Relaxed structures: Pm-3m YAg(110) on Pm-3m NdHg(110)

9 cells of YAg(110) on 8 of NdHg(110), with [2-21] along [1-10]; the film is strained by −0.8% and −0.8% in the plane and +0.8% along its normal. The learned potential PET-MAD placed the film on the substrate, for up to three pairs of terminations. DFT then relaxed up to 6 Å on each side of the interface, with the rest of the substrate held and the rest of the film rigid, and the same atoms of each slab alone.

The interface (45 Ag, 40 Hg, 40 Nd and 45 Y atoms), relaxed in r2SCAN+rVV10:
170
Lattice="0 10.7481 0 -15.2002 0 0 0 0 38.4" pbc="T T F"
Nd -11.404 5.356 7.006
Nd -7.604 5.356 7.006
Nd -3.804 5.356 7.006
Nd -0.004 5.356 7.006
Nd -11.404 10.73 7.006
Nd -7.604 10.73 7.006
Nd -3.804 10.73 7.006
Nd -0.004 10.73 7.006
Hg -13.304 2.67 7.251
Hg -9.504 2.67 7.251
Hg -5.704 2.67 7.251
Hg -1.904 2.67 7.251
Hg -13.304 8.044 7.251
Hg -9.504 8.044 7.251
Hg -5.704 8.044 7.251
Hg -1.904 8.044 7.251
Hg -13.292 5.372 9.702
Hg -9.491 5.372 9.702
Hg -5.691 5.372 9.702
Hg -1.891 5.372 9.702
Hg -13.292 10.747 9.702
Hg -9.491 10.747 9.702
Hg -5.691 10.747 9.702
Hg -1.891 10.747 9.702
Nd -11.399 2.682 9.986
Nd -7.599 2.682 9.986
Nd -3.799 2.682 9.986
Nd 0.001 2.682 9.986
Nd -11.399 8.056 9.986
Nd -7.599 8.056 9.986
Nd -3.799 8.056 9.986
Nd 0.001 8.056 9.986
Nd -11.4 0 12.711
Nd -7.6 0 12.711
Nd -3.8 0 12.711
Nd 0 0 12.711
Hg -13.3 2.687 12.711
Hg -9.5 2.687 12.711
Hg -5.7 2.687 12.711
Hg -1.9 2.687 12.711
Nd -11.4 5.374 12.711
Nd -7.6 5.374 12.711
Nd -3.8 5.374 12.711
Nd 0 5.374 12.711
Hg -13.3 8.061 12.711
Hg -9.5 8.061 12.711
Hg -5.7 8.061 12.711
Hg -1.9 8.061 12.711
Nd -15.161 2.697 15.331
Hg -5.732 5.252 15.323
Hg -1.908 5.332 15.253
Hg -13.279 5.425 15.322
Nd -3.86 7.987 15.338
Hg -13.335 10.729 15.342
Hg -5.688 10.705 15.337
Hg -1.9 10.716 15.35
Nd -7.507 2.635 15.397
Nd -7.596 7.98 15.431
Nd -11.528 8.065 15.395
Hg -9.51 10.715 15.408
Nd -11.416 2.701 15.455
Hg -9.52 5.35 15.54
Nd -3.726 2.593 15.597
Nd -0.113 8.081 15.607
Hg -9.522 2.513 17.906
Nd -0.035 5.029 17.917
Nd -3.791 5.583 17.918
Hg -9.482 8.1 17.872
Nd -0.019 0.627 18.028
Nd -3.723 10.042 18.008
Nd -11.454 10.64 18.105
Nd -7.542 10.723 18.088
Nd -7.481 4.91 18.21
Nd -11.564 5.754 18.212
Hg -5.36 2.325 18.341
Hg -12.838 2.804 18.331
Hg -6.144 7.841 18.309
Hg -13.683 8.317 18.331
Hg -2.322 2.769 18.535
Hg -1.52 7.825 18.546
Y -10.515 2.871 20.726
Y -8.63 7.741 20.728
Ag -13.136 0.961 20.767
Ag -4.631 3.774 20.792
Ag -14.475 6.835 20.765
Ag -6.001 9.639 20.794
Y -3.636 0.847 20.922
Y -7.095 1.854 20.916
Ag -0.884 2.109 20.944
Y -1.954 5.3 20.855
Ag -3.055 8.465 20.93
Y -12.054 8.772 20.943
Y -0.331 9.759 20.921
Ag -9.56 10.684 20.867
Y -13.767 3.983 21.014
Y -5.375 6.606 21.011
Ag -7.992 4.762 21.196
Ag -11.165 5.855 21.212
Y -11.261 0.501 23.4
Ag -8.783 2.347 23.404
Ag -10.356 8.244 23.413
Y -7.874 10.095 23.394
Ag -1.974 10.672 23.416
Ag -5.362 1.144 23.468
Y -14.625 1.635 23.487
Y -2.795 2.952 23.464
Ag -12.047 3.475 23.477
Y -6.159 4.109 23.485
Ag -0.296 4.657 23.489
Ag -3.65 5.929 23.476
Y -12.995 6.484 23.487
Ag -7.103 7.118 23.475
Y -1.151 7.637 23.463
Y -4.514 8.953 23.487
Ag -13.792 9.447 23.474
Y -9.574 5.294 23.561
Y -3.662 0.52 26.029
Ag -12.95 1.117 26.029
Y -7.039 1.714 26.029
Ag -1.128 2.311 26.029
Y -10.417 2.908 26.029
Ag -4.506 3.505 26.029
Y -13.795 4.103 26.029
Ag -7.884 4.7 26.029
Y -1.973 5.297 26.029
Ag -11.262 5.894 26.029
Y -5.35 6.491 26.029
Ag -14.639 7.088 26.029
Y -8.728 7.685 26.029
Ag -2.817 8.282 26.029
Y -12.106 8.88 26.029
Ag -6.195 9.477 26.029
Y -0.284 10.074 26.029
Ag -9.573 10.671 26.029
Y -11.263 0.516 28.576
Y -14.641 1.71 28.576
Y -2.818 2.904 28.576
Y -6.196 4.099 28.576
Y -9.574 5.293 28.576
Y -12.952 6.487 28.576
Y -1.129 7.681 28.576
Y -4.507 8.876 28.576
Y -7.885 10.07 28.576
Ag -5.35 1.114 28.692
Ag -8.728 2.309 28.692
Ag -12.106 3.503 28.692
Ag -0.283 4.697 28.692
Ag -3.661 5.891 28.692
Ag -7.039 7.086 28.692
Ag -10.417 8.28 28.692
Ag -13.795 9.474 28.692
Ag -1.972 10.668 28.692
Ag -12.952 1.116 30.949
Ag -1.129 2.31 30.949
Ag -4.507 3.504 30.949
Ag -7.885 4.698 30.949
Ag -11.263 5.893 30.949
Ag -14.641 7.087 30.949
Ag -2.818 8.281 30.949
Ag -6.196 9.475 30.949
Ag -9.574 10.67 30.949
Y -3.662 0.52 31.189
Y -7.04 1.714 31.189
Y -10.417 2.908 31.189
Y -13.795 4.103 31.189
Y -1.973 5.297 31.189
Y -5.351 6.491 31.189
Y -8.728 7.685 31.189
Y -12.106 8.88 31.189
Y -0.284 10.074 31.189

The strained slab of Pm-3m YAg(110) alone (45 Ag and 45 Y atoms), relaxed in r2SCAN+rVV10:
90
Lattice="0 10.7481 0 -15.2002 0 0 0 0 24" pbc="T T F"
Y -3.677 0.502 6.829
Y -7.056 1.696 6.829
Y -10.434 2.889 6.829
Y -13.81 4.087 6.829
Y -1.989 5.28 6.829
Y -5.367 6.472 6.829
Y -8.743 7.669 6.829
Y -12.122 8.863 6.829
Y -0.301 10.056 6.829
Ag -12.969 1.1 7.104
Ag -1.143 2.294 7.104
Ag -4.522 3.488 7.104
Ag -7.902 4.682 7.104
Ag -11.275 5.876 7.104
Ag -14.656 7.071 7.104
Ag -2.835 8.264 7.104
Ag -6.209 9.459 7.104
Ag -9.589 10.653 7.105
Ag -5.365 1.099 9.336
Ag -8.746 2.293 9.335
Ag -12.122 3.487 9.337
Ag -0.3 4.683 9.335
Ag -3.678 5.875 9.335
Ag -7.056 7.071 9.337
Ag -10.431 8.264 9.335
Ag -13.813 9.459 9.335
Ag -1.989 10.653 9.337
Y -11.278 0.501 9.479
Y -14.656 1.698 9.479
Y -2.833 2.891 9.479
Y -6.212 4.084 9.478
Y -9.589 5.279 9.479
Y -12.966 6.474 9.478
Y -1.144 7.668 9.479
Y -4.522 8.861 9.479
Y -7.899 10.057 9.479
Y -3.678 0.503 11.999
Ag -12.967 1.101 11.999
Y -7.055 1.698 11.999
Ag -1.144 2.295 11.999
Y -10.433 2.892 11.999
Ag -4.522 3.489 11.999
Y -13.811 4.086 11.999
Ag -7.9 4.683 11.999
Y -1.989 5.28 11.999
Ag -11.278 5.878 11.999
Y -5.367 6.475 11.999
Ag -14.655 7.072 11.999
Y -8.744 7.669 11.999
Ag -2.833 8.266 11.999
Y -12.122 8.863 11.999
Ag -6.211 9.46 11.999
Y -0.3 10.057 11.999
Ag -9.589 10.654 11.999
Y -11.279 0.499 14.546
Y -14.657 1.694 14.546
Y -2.835 2.888 14.546
Y -6.212 4.082 14.546
Y -9.59 5.276 14.546
Y -12.968 6.471 14.546
Y -1.146 7.665 14.546
Y -4.524 8.859 14.546
Y -7.901 10.053 14.546
Ag -5.366 1.098 14.662
Ag -8.744 2.292 14.662
Ag -12.122 3.486 14.662
Ag -0.299 4.681 14.662
Ag -3.677 5.875 14.662
Ag -7.055 7.069 14.662
Ag -10.433 8.263 14.662
Ag -13.811 9.458 14.662
Ag -1.988 10.652 14.662
Ag -12.968 1.099 16.92
Ag -1.146 2.294 16.92
Ag -4.523 3.488 16.92
Ag -7.901 4.682 16.92
Ag -11.279 5.876 16.92
Ag -14.657 7.071 16.92
Ag -2.835 8.265 16.92
Ag -6.212 9.459 16.92
Ag -9.59 10.653 16.92
Y -3.678 0.503 17.16
Y -7.056 1.698 17.16
Y -10.433 2.892 17.16
Y -13.811 4.086 17.16
Y -1.989 5.28 17.16
Y -5.367 6.475 17.16
Y -8.745 7.669 17.16
Y -12.122 8.863 17.16
Y -0.3 10.057 17.16
